Relaxed structures: P2/c MgWO4(11-1) on P63mc CuI(10-10)

2 cells of MgWO4(11-1) on 3 of CuI(10-10), with [101] along [0001]; the film is strained by +3.6% and −4.3% in the plane and +0.7% along its normal. The learned potential PET-MAD placed the film on the substrate, for up to three pairs of terminations. DFT then relaxed up to 6 Å on each side of the interface, with the rest of the substrate held and the rest of the film rigid, and the same atoms of each slab alone.

The interface (30 Cu, 30 I, 28 Mg, 112 O and 28 W atoms), relaxed in r2SCAN+rVV10:
228
Lattice="0 6.9639 0 -12.6477 0 0 0 0 51.2" pbc="T T F"
I -8.581 4.54 6.706
I -4.365 4.54 6.706
I -0.149 4.54 6.706
I -11.005 1.147 7.969
I -6.789 1.147 7.969
I -2.573 1.147 7.969
Cu -10.685 3.825 7.981
Cu -6.469 3.825 7.981
Cu -2.253 3.825 7.981
Cu -8.959 6.647 8.029
Cu -4.743 6.647 8.029
Cu -0.527 6.647 8.029
Cu -10.466 0.07 10.243
Cu -6.25 0.07 10.243
Cu -2.034 0.07 10.243
I -10.545 4.436 10.491
I -6.33 4.436 10.491
I -2.114 4.436 10.491
I -8.432 0.901 11.653
I -4.216 0.901 11.653
I 0 0.901 11.653
Cu -8.432 3.484 11.653
Cu -4.216 3.484 11.653
Cu 0 3.484 11.653
Cu -8.432 0.002 14.086
Cu -4.216 0.002 14.086
Cu 0 0.002 14.086
I -8.432 4.383 14.086
I -4.216 4.383 14.086
I 0 4.383 14.086
I -10.54 0.901 15.303
I -6.324 0.901 15.303
I -2.108 0.901 15.303
Cu -10.54 3.484 15.303
Cu -6.324 3.484 15.303
Cu -2.108 3.484 15.303
Cu -10.54 0.002 17.738
Cu -6.324 0.002 17.738
Cu -2.108 0.002 17.738
I -10.54 4.383 17.738
I -6.324 4.383 17.738
I -2.108 4.383 17.738
I -0.002 0.93 18.849
I -8.43 0.941 18.941
Cu -12.641 3.493 18.934
I -4.229 0.904 18.964
Cu -4.22 3.501 19.005
Cu -8.43 3.545 19.067
Cu -12.638 0.029 21.24
I -12.566 4.431 21.323
Cu -4.226 0.028 21.409
Cu -8.476 0.165 21.409
I -4.135 4.382 21.485
I -8.52 4.504 21.511
Cu -6.365 3.277 21.864
I -2.049 0.808 22.499
I -10.637 1.057 22.483
Cu -1.957 3.405 22.586
I -6.348 0.893 22.662
Cu -10.635 3.632 22.845
O -1.386 4.648 24.222
O -8.711 6.019 24.75
O -8.66 1.682 24.908
O -2.36 2.512 24.891
O -10.683 4.163 24.887
O -4.324 0.795 25.213
Mg -10.508 2.101 25.569
O -4.737 3.727 25.592
O -11.046 0.021 25.688
O -12.524 2.403 25.708
W -1.012 3.843 25.737
Mg -4.451 5.832 25.71
O -6.387 6.029 25.688
W -7.561 0.557 25.769
W -10.006 5.5 25.867
W -3.727 2.237 26.029
Mg -6.682 4.005 26.141
Mg -0.33 0.403 26.159
O -6.576 1.884 26.517
O -0.318 5.312 26.561
O -8.563 4.205 26.721
O -2.192 0.742 26.815
O -2.371 3.635 27.021
O -8.65 0.058 27.104
O -10.391 2.43 27.632
O -10.51 5.144 27.739
O -4.069 5.998 27.654
O -4.145 1.811 27.85
O -12.361 0.664 28.104
O -6.038 4.231 28.078
W -9.098 3.869 28.542
Mg -12.292 5.558 28.546
W -2.717 0.37 28.568
Mg -5.972 2.15 28.556
O -6.415 0.054 28.705
O -0.1 3.468 28.655
O -8.003 2.458 28.806
O -1.673 5.909 28.869
W -11.672 2.068 28.978
Mg -2.103 3.812 29.012
W -5.353 5.613 29.014
Mg -8.406 0.364 29.059
O -8.367 5.229 29.45
O -2.017 1.741 29.488
O -10.232 0.67 29.742
O -3.918 4.162 29.744
O -10.361 3.434 29.892
O -4.034 6.912 29.916
O -5.76 2.378 30.577
O -12.084 5.86 30.577
O -12.206 1.67 30.763
O -5.882 5.152 30.763
O -7.734 0.598 31.006
O -1.411 4.08 31.006
W -10.756 0.228 31.496
Mg -1.369 2.001 31.496
W -4.432 3.71 31.496
Mg -7.693 5.483 31.496
O -8.125 3.382 31.634
O -1.802 6.864 31.634
O -3.358 2.304 31.786
O -9.682 5.786 31.786
Mg -3.791 0.203 31.925
W -7.052 1.974 31.926
Mg -10.115 3.685 31.925
W -0.729 5.456 31.926
O -10.075 1.607 32.413
O -3.751 5.089 32.413
O -5.604 0.533 32.658
O -11.928 4.015 32.658
O -5.726 3.305 32.844
O -12.05 6.787 32.844
O -1.11 2.243 33.504
O -7.434 5.725 33.504
O -7.556 1.535 33.69
O -1.233 5.018 33.69
O -3.085 0.463 33.932
O -9.409 3.945 33.932
W -6.107 0.094 34.423
Mg -9.367 1.866 34.423
W -12.431 3.576 34.423
Mg -3.044 5.348 34.423
O -3.476 3.247 34.561
O -9.8 6.729 34.561
O -11.356 2.169 34.713
O -5.032 5.651 34.713
Mg -11.789 0.068 34.852
W -2.403 1.84 34.852
Mg -5.465 3.55 34.852
W -8.727 5.322 34.852
O -5.426 1.472 35.34
O -11.749 4.954 35.34
O -0.955 0.399 35.585
O -7.279 3.881 35.585
O -1.076 3.171 35.771
O -7.4 6.653 35.771
O -9.109 2.109 36.431
O -2.785 5.591 36.431
O -2.907 1.401 36.617
O -9.231 4.883 36.617
O -11.083 0.329 36.859
O -4.76 3.811 36.859
Mg -4.718 1.731 37.35
W -7.781 3.441 37.35
Mg -11.042 5.213 37.35
W -1.457 6.923 37.35
O -11.474 3.113 37.487
O -5.151 6.595 37.487
O -6.707 2.035 37.64
O -0.383 5.516 37.64
W -10.401 1.705 37.779
Mg -0.816 3.415 37.779
W -4.077 5.187 37.779
Mg -7.14 6.897 37.779
O -0.776 1.338 38.267
O -7.1 4.82 38.267
O -8.953 0.264 38.511
O -2.629 3.746 38.511
O -9.075 3.036 38.697
O -2.751 6.518 38.697
O -4.478 1.985 39.376
O -10.802 5.467 39.376
O -10.918 1.259 39.528
O -4.594 4.741 39.528
O -6.472 0.193 39.805
O -0.148 3.675 39.805
Mg -0.105 1.586 40.185
Mg -6.429 5.068 40.185
W -3.166 3.294 40.278
W -9.489 6.776 40.278
O -6.838 2.967 40.438
O -0.514 6.449 40.438
O -2.089 1.9 40.587
O -8.413 5.382 40.587
W -5.766 1.553 40.738
Mg -8.87 3.283 40.733
W -12.09 5.035 40.738
Mg -2.546 6.765 40.733
O -8.803 1.207 41.189
O -2.479 4.689 41.189
O -4.338 0.206 41.507
O -10.662 3.688 41.507
O -4.439 2.939 41.647
O -10.763 6.421 41.647
O -12.463 1.836 42.133
O -6.14 5.318 42.133
O -6.291 1.198 42.515
O -12.615 4.681 42.515
O -1.911 0.044 42.748
O -8.235 3.526 42.748
Mg -8.181 1.378 43.111
Mg -1.857 4.86 43.111
W -11.077 3.312 43.365
W -4.753 6.794 43.365
W -0.945 1.408 43.451
W -7.269 4.89 43.451
O -2.176 2.82 43.634
O -8.5 6.302 43.634
O -10.08 1.786 43.686
Mg -4.308 3.194 43.691
O -3.756 5.268 43.686
Mg -10.632 6.676 43.691
O -4.136 1.218 44.229
O -10.46 4.7 44.229
O -12.567 0.345 44.472
O -12.439 2.912 44.451
O -6.243 3.827 44.472
O -6.115 6.394 44.451

The strained slab of P2/c MgWO4(11-1) alone (28 Mg, 112 O and 28 W atoms), relaxed in r2SCAN+rVV10:
168
Lattice="0 6.9639 0 -12.6477 0 0 0 0 33.6" pbc="T T F"
O -1.155 4.705 6.672
O -8.659 1.569 7.252
O -2.326 2.538 7.264
O -8.713 5.947 7.299
O -10.728 4.111 7.547
O -4.333 0.854 7.613
O -4.735 3.774 8.028
O -11.048 0.023 8.11
Mg -10.495 2.097 8.072
O -12.513 2.327 8.145
W -0.937 3.827 8.134
O -6.384 6.105 8.121
Mg -4.445 5.906 8.185
W -7.615 0.55 8.286
W -3.687 2.295 8.416
W -10.046 5.482 8.395
Mg -6.676 4.044 8.623
Mg -0.306 0.356 8.657
O -6.644 1.924 8.963
O -0.283 5.261 9.083
O -2.187 0.715 9.238
O -8.548 4.213 9.245
O -2.355 3.635 9.411
O -8.706 0.12 9.623
O -10.378 2.44 10.12
O -4.078 6.01 10.115
O -4.136 1.833 10.239
O -10.492 5.172 10.275
O -6.021 4.249 10.541
O -12.351 0.654 10.585
W -2.722 0.379 10.995
Mg -5.949 2.165 11.006
Mg -12.303 5.537 11.036
O -0.106 3.451 11.146
W -9.081 3.872 11.051
O -6.416 0.064 11.155
O -7.982 2.464 11.309
O -1.69 5.918 11.329
Mg -2.119 3.807 11.425
W -11.667 2.063 11.455
W -5.351 5.63 11.497
Mg -8.397 0.375 11.564
O -2.034 1.745 11.932
O -8.343 5.237 11.948
O -10.227 0.673 12.222
O -3.916 4.162 12.216
O -10.359 3.431 12.381
O -4.038 6.927 12.371
O -5.758 2.375 13.051
O -12.082 5.857 13.051
O -12.204 1.667 13.237
O -5.88 5.149 13.237
O -7.733 0.595 13.479
O -1.409 4.077 13.479
W -10.755 0.226 13.97
Mg -1.368 1.998 13.97
W -4.431 3.708 13.97
Mg -7.692 5.48 13.97
O -8.124 3.379 14.108
O -1.8 6.861 14.108
O -3.357 2.301 14.26
O -9.68 5.783 14.26
Mg -3.789 0.2 14.399
W -7.051 1.972 14.399
Mg -10.113 3.682 14.399
W -0.727 5.454 14.399
O -10.073 1.604 14.887
O -3.75 5.086 14.887
O -5.603 0.531 15.132
O -11.927 4.013 15.132
O -5.724 3.303 15.318
O -12.048 6.785 15.318
O -1.109 2.241 15.978
O -7.433 5.723 15.978
O -7.555 1.533 16.164
O -1.231 5.015 16.164
O -3.084 0.461 16.406
O -9.407 3.943 16.406
W -6.105 0.091 16.897
Mg -9.366 1.863 16.897
W -12.429 3.573 16.897
Mg -3.042 5.345 16.897
O -3.474 3.245 17.035
O -9.798 6.727 17.035
O -11.355 2.167 17.187
O -5.031 5.649 17.187
Mg -11.787 0.065 17.326
W -2.401 1.837 17.326
Mg -5.464 3.547 17.326
W -8.725 5.319 17.326
O -5.424 1.47 17.814
O -11.748 4.952 17.814
O -0.953 0.396 18.059
O -7.277 3.878 18.059
O -1.075 3.168 18.245
O -7.399 6.65 18.245
O -9.107 2.106 18.905
O -2.783 5.588 18.905
O -2.905 1.398 19.091
O -9.229 4.88 19.091
O -11.082 0.326 19.333
O -4.758 3.808 19.333
Mg -4.717 1.729 19.824
W -7.78 3.439 19.824
Mg -11.04 5.211 19.824
W -1.456 6.921 19.824
O -11.473 3.11 19.961
O -5.149 6.592 19.961
O -6.706 2.032 20.113
O -0.382 5.514 20.113
W -10.4 1.703 20.253
Mg -0.814 3.413 20.253
W -4.076 5.185 20.253
Mg -7.138 6.895 20.253
O -0.775 1.335 20.74
O -7.099 4.817 20.74
O -8.952 0.262 20.985
O -2.628 3.743 20.985
O -9.073 3.034 21.171
O -2.749 6.516 21.171
O -4.476 1.983 21.85
O -10.8 5.465 21.85
O -10.916 1.256 22.002
O -4.592 4.738 22.002
O -6.47 0.191 22.279
O -0.146 3.672 22.279
Mg -0.103 1.584 22.659
Mg -6.427 5.066 22.659
W -3.164 3.292 22.752
W -9.488 6.774 22.752
O -6.837 2.964 22.912
O -0.513 6.446 22.912
O -2.088 1.898 23.061
O -8.412 5.38 23.061
W -5.764 1.55 23.212
Mg -8.868 3.281 23.207
W -12.088 5.032 23.212
Mg -2.545 6.763 23.207
O -8.801 1.204 23.662
O -2.478 4.686 23.662
O -4.337 0.204 23.98
O -10.66 3.686 23.98
O -4.438 2.936 24.121
O -10.761 6.418 24.121
O -12.462 1.833 24.607
O -6.138 5.315 24.607
O -6.29 1.196 24.989
O -12.614 4.678 24.989
O -1.909 0.042 25.222
O -8.233 3.524 25.222
Mg -8.179 1.375 25.584
Mg -1.855 4.857 25.584
W -11.075 3.309 25.839
W -4.752 6.791 25.839
W -0.944 1.405 25.925
W -7.267 4.887 25.925
O -2.175 2.818 26.108
O -8.498 6.3 26.108
O -10.078 1.783 26.16
Mg -4.307 3.191 26.165
O -3.754 5.265 26.16
Mg -10.631 6.673 26.165
O -4.135 1.215 26.703
O -10.459 4.697 26.703
O -12.565 0.342 26.946
O -12.437 2.91 26.924
O -6.242 3.824 26.946
O -6.114 6.392 26.924
